Relaxed structures: P63/mcm Y5Si3(10-10) on Pm-3m BaSnO3(100)

2 cells of Y5Si3(10-10) on 6 of BaSnO3(100), with [1-210] along [010]; the film is strained by −2.3% and −3.0% in the plane and +1.3% along its normal. The learned potential PET-MAD placed the film on the substrate, for up to three pairs of terminations. DFT then relaxed up to 6 Å on each side of the interface, with the rest of the substrate held and the rest of the film rigid, and the same atoms of each slab alone.

The interface (30 Ba, 90 O, 24 Si, 30 Sn and 40 Y atoms), relaxed in r2SCAN+rVV10:
214
Lattice="8.2465 0 0 0 12.3698 0 0 0 48" pbc="T T F"
O 2.059 2.06 6.874
O 6.182 2.06 6.874
O 2.059 6.183 6.874
O 6.182 6.183 6.874
O 2.059 10.307 6.874
O 6.182 10.307 6.874
Ba 0.001 -0.001 6.998
Ba 4.125 -0.001 6.998
Ba 0.001 4.122 6.998
Ba 4.125 4.122 6.998
Ba 0.001 8.245 6.998
Ba 4.125 8.245 6.998
O 0 2.06 8.934
Sn 2.061 2.059 8.913
O 4.123 2.06 8.934
Sn 6.184 2.059 8.913
O 2.062 4.122 8.935
O 6.185 4.122 8.935
O 0 6.183 8.934
Sn 2.061 6.183 8.913
O 4.123 6.183 8.934
Sn 6.184 6.183 8.913
O 2.062 8.245 8.935
O 6.185 8.245 8.935
O 0 10.306 8.934
Sn 2.061 10.306 8.913
O 4.123 10.306 8.934
Sn 6.184 10.306 8.913
O 2.062 12.368 8.935
O 6.185 12.368 8.935
O 2.061 2.062 10.984
O 6.184 2.062 10.984
Ba 4.121 4.12 11.013
Ba 8.244 4.12 11.013
O 2.061 6.185 10.984
O 6.184 6.185 10.984
Ba 4.121 8.244 11.013
Ba 8.244 8.244 11.013
O 2.061 10.309 10.984
O 6.184 10.309 10.984
Ba 4.121 12.367 11.013
Ba 8.244 12.367 11.013
O 2.062 0 13.047
O 6.185 0 13.047
O 0 2.062 13.047
Sn 2.062 2.062 13.047
O 4.123 2.062 13.047
Sn 6.185 2.062 13.047
O 2.062 4.123 13.047
O 6.185 4.123 13.047
O 0 6.185 13.047
Sn 2.062 6.185 13.047
O 4.123 6.185 13.047
Sn 6.185 6.185 13.047
O 2.062 8.246 13.047
O 6.185 8.246 13.047
O 0 10.308 13.047
Sn 2.062 10.308 13.047
O 4.123 10.308 13.047
Sn 6.185 10.308 13.047
Ba 0 0 15.109
Ba 4.123 0 15.109
O 2.062 2.062 15.109
O 6.185 2.062 15.109
Ba 0 4.123 15.109
Ba 4.123 4.123 15.109
O 2.062 6.185 15.109
O 6.185 6.185 15.109
Ba 0 8.246 15.109
Ba 4.123 8.246 15.109
O 2.062 10.308 15.109
O 6.185 10.308 15.109
O 2.062 0 17.17
O 6.185 0 17.17
O 0 2.062 17.17
Sn 2.062 2.062 17.17
O 4.123 2.062 17.17
Sn 6.185 2.062 17.17
O 2.062 4.123 17.17
O 6.185 4.123 17.17
O 0 6.185 17.17
Sn 2.062 6.185 17.17
O 4.123 6.185 17.17
Sn 6.185 6.185 17.17
O 2.062 8.246 17.17
O 6.185 8.246 17.17
O 0 10.308 17.17
Sn 2.062 10.308 17.17
O 4.123 10.308 17.17
Sn 6.185 10.308 17.17
Ba 0 0 19.232
Ba 4.123 0 19.232
O 2.062 2.062 19.232
O 6.185 2.062 19.232
Ba 0 4.123 19.232
Ba 4.123 4.123 19.232
O 2.062 6.185 19.232
O 6.185 6.185 19.232
Ba 0 8.246 19.232
Ba 4.123 8.246 19.232
O 2.062 10.308 19.232
O 6.185 10.308 19.232
Sn 2.085 2.104 21.33
O 4.214 2.082 21.271
Sn 6.197 2.072 21.266
O 8.178 2.114 21.255
O 2.059 4.235 21.325
O 6.179 4.179 21.304
Sn 2.068 6.219 21.336
Sn 6.163 6.203 21.326
Sn 2.085 10.243 21.295
O 4.128 10.266 21.263
Sn 6.168 10.293 21.309
O 2.051 12.249 21.251
O 6.239 12.346 21.305
O 8.223 6.238 21.392
O 2.07 8.226 21.377
O 6.156 8.232 21.4
O 8.238 10.229 21.403
O 4.127 6.227 21.47
Ba 0.183 0.055 23.068
Ba 4.108 0.039 23.185
Ba 8.221 4.18 23.212
Ba 4.203 4.077 23.34
O 6.184 2.15 23.362
Ba 8.194 8.203 23.367
O 2.145 10.286 23.442
O 5.99 10.319 23.387
O 1.972 6.205 23.529
O 6.189 6.079 23.603
Ba 4.134 8.202 23.559
O 2.19 0.692 24.77
O 2.06 3.763 24.867
Sn 6.506 10.89 25.332
Sn 6.74 1.943 25.372
O 5.367 0.421 25.505
Sn 2 5.717 25.546
O 1.602 8.374 25.499
Sn 2.015 10.383 25.518
Sn 6.09 6.063 25.741
O 4.08 6.362 25.75
O 5.826 3.809 25.825
O 6.56 8.107 25.813
Sn 1.784 2.126 26.035
O 8.095 5.808 26.026
O 4.683 10.361 26.159
O 3.568 2.202 26.999
Y 0.173 7.94 27.041
Y 3.876 0.007 27.212
O 0.485 3.123 27.224
O 1.53 0.493 27.498
O 7.663 9.855 27.499
Y 5.101 3.383 27.88
Y 5.605 9.381 27.931
Y 3.45 6.696 28.029
Y 0.244 4.957 28.346
Y 0.605 11.157 28.613
Si 6.1 6.526 28.927
Y 0.691 1.894 28.999
Si 6.165 0.532 29.075
Si 2.943 9.499 29.087
Si 2.753 4.165 29.491
Si 7.006 3.395 30.624
Si 2.138 6.208 30.653
Si 6.994 9.67 30.806
Si 2.042 0.263 30.888
Y 4.537 11.195 30.89
Y 4.388 1.954 31.134
Y 4.535 8.083 31.167
Y 4.773 5.036 31.258
Y 7.673 6.691 31.595
Y 1.452 9.691 31.736
Y 7.585 0.315 31.774
Y 1.34 3.527 31.914
Y 2.432 0.368 33.624
Si 5.429 0.364 33.624
Si 3.665 3.472 33.622
Y 6.66 3.461 33.623
Si 5.429 6.549 33.624
Y 2.432 6.553 33.624
Y 6.66 9.646 33.623
Si 3.665 9.657 33.622
Y 7.659 0.369 35.432
Y 1.434 3.457 35.429
Y 7.659 6.554 35.432
Y 1.434 9.642 35.429
Y 4.548 1.915 36.097
Y 4.546 5.008 36.1
Y 4.548 8.1 36.097
Y 4.546 11.193 36.1
Si 2.047 0.37 36.497
Si 7.048 3.462 36.497
Si 2.047 6.555 36.497
Si 7.048 9.647 36.497
Si 6.16 0.371 38.217
Si 2.933 3.458 38.211
Si 6.16 6.556 38.217
Si 2.933 9.643 38.211
Y 0.424 1.913 38.51
Y 0.423 5.007 38.505
Y 0.424 8.098 38.51
Y 0.423 11.191 38.505
Y 3.533 0.366 39.18
Y 5.558 3.459 39.177
Y 3.533 6.551 39.18
Y 5.558 9.644 39.177
Si 1.43 0.362 40.903
Si 7.659 3.458 40.904
Si 1.43 6.547 40.903
Si 7.659 9.643 40.904
Y 6.883 0.367 41.089
Y 2.208 3.466 41.083
Y 6.883 6.552 41.089
Y 2.208 9.65 41.083

The strained slab of P63/mcm Y5Si3(10-10) alone (24 Si and 40 Y atoms), relaxed in r2SCAN+rVV10:
64
Lattice="8.2465 0 0 0 12.3698 0 0 0 26.88" pbc="T T F"
Y 3.545 0.382 6.965
Y 5.751 3.473 6.965
Y 3.545 6.567 6.965
Y 5.751 9.658 6.965
Y 0.523 1.925 7.533
Y 0.526 5.017 7.537
Y 0.523 8.11 7.533
Y 0.526 11.202 7.537
Si 6.208 0.379 7.803
Si 3.088 3.469 7.802
Si 6.208 6.564 7.803
Si 3.088 9.653 7.802
Si 2.129 0.38 9.571
Si 7.168 3.471 9.57
Si 2.129 6.565 9.571
Si 7.168 9.656 9.57
Y 4.649 1.925 9.947
Y 4.649 5.018 9.939
Y 4.649 8.11 9.947
Y 4.649 11.203 9.939
Y 7.745 0.378 10.614
Y 1.554 3.47 10.613
Y 7.745 6.563 10.614
Y 1.554 9.655 10.613
Y 2.534 0.376 12.435
Si 5.531 0.372 12.436
Si 3.767 3.481 12.433
Y 6.763 3.469 12.435
Y 2.534 6.561 12.435
Si 5.531 6.557 12.436
Si 3.767 9.665 12.433
Y 6.763 9.654 12.435
Y 7.761 0.377 14.243
Y 1.536 3.465 14.241
Y 7.761 6.562 14.243
Y 1.536 9.65 14.241
Y 4.65 1.923 14.908
Y 4.648 5.017 14.912
Y 4.65 8.108 14.908
Y 4.648 11.201 14.912
Si 2.149 0.378 15.309
Si 7.15 3.47 15.309
Si 2.149 6.563 15.309
Si 7.15 9.655 15.309
Si 6.263 0.379 17.029
Si 3.035 3.466 17.023
Si 6.263 6.564 17.029
Si 3.035 9.651 17.023
Y 0.526 1.921 17.321
Y 0.525 5.015 17.317
Y 0.526 8.106 17.321
Y 0.525 11.2 17.317
Y 3.635 0.374 17.991
Y 5.661 3.467 17.989
Y 3.635 6.559 17.991
Y 5.661 9.652 17.989
Si 1.532 0.37 19.715
Si 7.761 3.467 19.715
Si 1.532 6.555 19.715
Si 7.761 9.652 19.715
Y 6.985 0.375 19.9
Y 2.31 3.474 19.895
Y 6.985 6.56 19.9
Y 2.31 9.659 19.895
